Relaxed structures from a DFT study of Te on Se's site in free-standing monolayer 2H-WSe2

They can include metastable forms and reference structures, such as a clean host or a free molecule. Learned potentials proposed many of the starting structures, and made any amorphous part.

A slab (Se71TeW36, charge -2), relaxed in r2SCAN+rVV10:
108
Lattice="19.7951 0 0 -9.8975 17.143 0 0 0 19" pbc="T T F"
Se 3.292 1.908 7.733
Se 6.596 1.905 7.687
Se 9.898 1.908 7.697
Se 13.2 1.906 7.687
Se 16.504 1.908 7.733
Se -1.647 4.756 7.732
Se 1.648 4.756 7.733
Se 4.944 4.76 7.706
Se 8.249 4.762 7.695
Se 11.547 4.762 7.694
Se 14.851 4.761 7.706
Se -3.297 7.619 7.687
Se 0.001 7.616 7.715
Se 3.298 7.619 7.687
Se 6.597 7.623 7.696
Se 9.898 7.621 7.676
Se 13.198 7.622 7.695
Se -4.949 10.477 7.696
Se -1.646 10.476 7.699
Se 1.648 10.476 7.699
Se 4.95 10.478 7.696
Se 8.246 10.479 7.695
Se 11.55 10.478 7.695
Se -6.598 13.338 7.687
Se -3.3 13.339 7.701
Se 0.001 13.335 7.681
Se 3.301 13.339 7.7
Se 6.599 13.338 7.687
Se 9.898 13.342 7.707
Se -8.252 16.198 7.732
Se -4.953 16.195 7.713
Se -1.653 16.191 7.7
Se 1.654 16.191 7.7
Se 4.954 16.194 7.713
Se 8.254 16.198 7.733
Se 0 1.906 7.784
W 6.601 0.018 9.363
W 9.898 0 9.355
W 13.194 0.018 9.362
W 1.661 2.864 9.415
W 4.973 2.852 9.369
W 8.235 2.852 9.355
W 11.561 2.853 9.355
W 14.822 2.853 9.369
W 18.135 2.866 9.415
W -3.306 5.74 9.368
W 0 5.722 9.387
W 3.306 5.74 9.369
W 6.601 5.717 9.355
W 9.899 5.733 9.35
W 13.194 5.717 9.355
W -4.935 8.567 9.354
W -1.667 8.569 9.362
W 1.668 8.571 9.362
W 4.935 8.568 9.355
W 8.264 8.565 9.35
W 11.532 8.564 9.35
W -6.596 11.445 9.355
W -3.298 11.43 9.355
W 0.002 11.448 9.356
W 3.299 11.43 9.355
W 6.597 11.445 9.355
W 9.898 11.427 9.355
W -8.229 14.273 9.369
W -4.963 14.276 9.363
W -1.633 14.278 9.356
W 1.634 14.277 9.356
W 4.963 14.275 9.362
W 8.23 14.271 9.369
W -6.593 17.141 9.387
W 6.593 17.141 9.387
W 9.899 17.131 9.415
Se 3.339 1.906 11.047
Se 6.612 1.907 11.036
Se 9.898 1.909 11.011
Se 13.184 1.907 11.035
Se 16.457 1.906 11.047
Se -1.668 4.798 11.047
Se 1.669 4.798 11.047
Se 4.959 4.769 11.022
Se 8.254 4.765 11.011
Se 11.542 4.765 11.011
Se 14.837 4.769 11.022
Se -3.306 7.632 11.035
Se 0.001 7.641 11.026
Se 3.307 7.632 11.035
Se 6.602 7.626 11.01
Se 9.898 7.621 11.023
Se 13.194 7.625 11.01
Se -4.95 10.477 11.012
Se -1.648 10.483 11.015
Se 1.649 10.483 11.016
Se 4.951 10.477 11.013
Se 8.246 10.473 11.01
Se 11.55 10.473 11.01
Se -6.592 13.323 11.036
Se -3.295 13.334 11.015
Se 0.001 13.334 11.03
Se 3.296 13.334 11.015
Se 6.593 13.323 11.036
Se 9.898 13.324 11.021
Se -8.227 16.159 11.049
Se -4.932 16.182 11.028
Se -1.647 16.189 11.015
Se 1.647 16.189 11.015
Se 4.932 16.182 11.027
Se 8.229 16.159 11.048
Te 0 1.906 11.324

A slab (Se71TeW36), relaxed in rev-vdW-DF2:
108
Lattice="19.8263 0 0 -9.9132 17.1701 0 0 0 19" pbc="T T F"
Se 3.296 1.908 7.71
Se 6.606 1.907 7.679
Se 9.913 1.907 7.671
Se 13.22 1.906 7.679
Se 16.529 1.906 7.71
Se -1.648 4.764 7.71
Se 1.647 4.765 7.71
Se 4.952 4.768 7.683
Se 8.259 4.769 7.67
Se 11.567 4.768 7.67
Se 14.873 4.767 7.683
Se -3.302 7.629 7.679
Se 0 7.624 7.689
Se 3.302 7.63 7.68
Se 6.607 7.631 7.67
Se 9.913 7.631 7.666
Se 13.219 7.63 7.669
Se -4.955 10.493 7.671
Se -1.651 10.491 7.675
Se 1.652 10.491 7.675
Se 4.956 10.494 7.672
Se 8.261 10.495 7.67
Se 11.565 10.495 7.67
Se -6.609 13.358 7.679
Se -3.306 13.356 7.675
Se 0 13.354 7.673
Se 3.306 13.356 7.675
Se 6.609 13.358 7.68
Se 9.913 13.359 7.683
Se -8.264 16.224 7.711
Se -4.964 16.221 7.689
Se -1.655 16.217 7.675
Se 1.654 16.216 7.675
Se 4.963 16.219 7.69
Se 8.264 16.223 7.711
Se -0.001 1.908 7.778
W 9.913 5.724 9.348
W 8.262 8.585 9.349
W 11.565 8.585 9.348
W 6.612 -0.001 9.362
W 9.913 0 9.354
W 13.214 -0.001 9.362
W 1.678 2.878 9.416
W 4.966 2.864 9.369
W 8.263 2.862 9.353
W 11.563 2.862 9.353
W 14.859 2.863 9.369
W 18.147 2.877 9.416
W 0 5.731 9.388
W 3.311 5.731 9.37
W 6.611 5.725 9.354
W 13.215 5.725 9.354
W 16.515 5.731 9.369
W -4.958 8.587 9.353
W -1.653 8.589 9.362
W 1.653 8.589 9.362
W 4.958 8.588 9.354
W -6.607 11.445 9.353
W -3.304 11.447 9.354
W 0 11.448 9.355
W 3.304 11.447 9.355
W 6.608 11.444 9.354
W 9.913 11.444 9.355
W -8.257 14.3 9.369
W -4.954 14.306 9.362
W -1.651 14.308 9.355
W 1.651 14.308 9.355
W 4.954 14.306 9.363
W 8.258 14.299 9.37
W 9.913 17.141 9.417
W -6.602 17.167 9.388
W 6.602 17.166 9.388
Se 6.622 1.908 11.043
Se 9.913 1.908 11.035
Se 13.203 1.907 11.043
Se 4.969 4.777 11.046
Se 8.265 4.772 11.033
Se 11.561 4.771 11.033
Se 14.857 4.776 11.045
Se -3.311 7.643 11.043
Se 3.312 7.643 11.043
Se 6.613 7.634 11.033
Se 9.914 7.631 11.029
Se 13.214 7.634 11.032
Se -4.957 10.493 11.035
Se -1.653 10.498 11.038
Se 1.653 10.498 11.039
Se 4.957 10.493 11.036
Se 8.261 10.488 11.033
Se 11.566 10.488 11.032
Se -6.602 13.343 11.043
Se 6.602 13.342 11.044
Se 9.914 13.341 11.046
Se -3.3 13.351 11.038
Se 0 13.355 11.036
Se 3.3 13.351 11.039
Se -1.648 16.214 11.038
Se 1.646 16.214 11.038
Se 3.344 1.906 11.072
Se 16.482 1.905 11.072
Se -1.67 4.806 11.072
Se 1.669 4.806 11.072
Se 0 7.65 11.052
Se -8.239 16.183 11.072
Se -4.941 16.207 11.052
Se 4.94 16.207 11.052
Se 8.239 16.183 11.072
Te -0.001 1.909 11.334
